Relaxed structures: Fm-3m SnTe(111) on P63mc PbI2(0001) [4H polytype]

2 cells of SnTe(111) on 2 of PbI2(0001), with [1-10] along [11-20]; the film is strained by +2.0% and +2.0% in the plane and −2.4% along its normal. The learned potential PET-MAD placed the film on the substrate, for up to three pairs of terminations. DFT then relaxed up to 6 Å on each side of the interface, with the rest of the substrate held and the rest of the film rigid, and the same atoms of each slab alone.

The interface (16 I, 8 Pb, 14 Sn and 14 Te atoms), relaxed in r2SCAN+rVV10:
52
Lattice="4.5697 0 0 0 7.915 0 0 0 67.2" pbc="T T F"
I 4.567 2.634 7.698
I 2.283 6.591 7.698
Pb 2.284 1.314 9.584
Pb 4.569 5.272 9.584
I 2.281 3.953 11.461
I 4.566 7.91 11.461
I 2.285 1.319 14.79
I 0 5.277 14.79
Pb 0 2.638 16.672
Pb 2.285 6.596 16.672
I 0 0 18.552
I 2.285 3.957 18.552
I 0 2.638 21.85
I 2.285 6.596 21.85
Pb 2.285 1.319 23.732
Pb 0 5.277 23.732
I 0 0 25.613
I 2.285 3.957 25.613
I 2.281 1.244 28.855
I 4.567 5.324 28.918
Pb 4.565 2.603 30.695
Pb 2.281 6.606 30.817
I 2.281 3.852 32.598
I 4.566 0.074 32.669
Sn 4.566 5.176 35.125
Te 4.566 2.629 36.47
Te 2.281 6.557 36.489
Sn 2.281 3.836 38.152
Sn 4.566 7.803 38.462
Te 2.281 1.257 40.085
Te 4.566 5.257 40.101
Sn 4.566 2.568 41.879
Sn 2.281 6.525 41.879
Te 2.281 3.887 43.664
Te 4.566 7.844 43.664
Sn 2.281 1.248 45.449
Sn 4.566 5.206 45.449
Te 4.566 2.568 47.234
Te 2.281 6.525 47.234
Sn 2.281 3.887 49.02
Sn 4.566 7.844 49.02
Te 2.281 1.248 50.805
Te 4.566 5.206 50.805
Sn 4.566 2.568 52.59
Sn 2.281 6.525 52.59
Te 2.279 3.813 54.356
Te 4.563 7.891 54.416
Sn 2.284 1.295 56.054
Sn 4.566 5.258 56.327
Te 4.56 2.643 58.04
Te 2.28 6.421 57.985
Sn 2.275 3.953 59.5

The strained slab of Fm-3m SnTe(111) alone (14 Sn and 14 Te atoms), relaxed in r2SCAN+rVV10:
28
Lattice="4.5697 0 0 0 7.915 0 0 0 38.4" pbc="T T F"
Sn 4.563 5.155 7.003
Te 4.564 2.661 8.445
Te 2.278 6.515 8.407
Sn 2.28 3.856 10.112
Sn 4.567 7.807 10.424
Te 2.28 1.263 12.035
Te 4.565 5.267 12.065
Sn 4.566 2.581 13.844
Sn 2.281 6.538 13.844
Te 2.281 3.9 15.629
Te 4.566 7.857 15.629
Sn 2.281 1.262 17.414
Sn 4.566 5.219 17.414
Te 4.566 2.581 19.2
Te 2.281 6.538 19.2
Sn 2.281 3.9 20.985
Sn 4.566 7.857 20.985
Te 2.281 1.262 22.77
Te 4.566 5.219 22.77
Sn 4.566 2.581 24.556
Sn 2.281 6.538 24.556
Te 2.279 3.826 26.321
Te 4.563 7.904 26.381
Sn 2.284 1.308 28.02
Sn 4.567 5.271 28.293
Te 2.28 6.434 29.95
Te 4.56 2.656 30.005
Sn 2.275 3.966 31.465
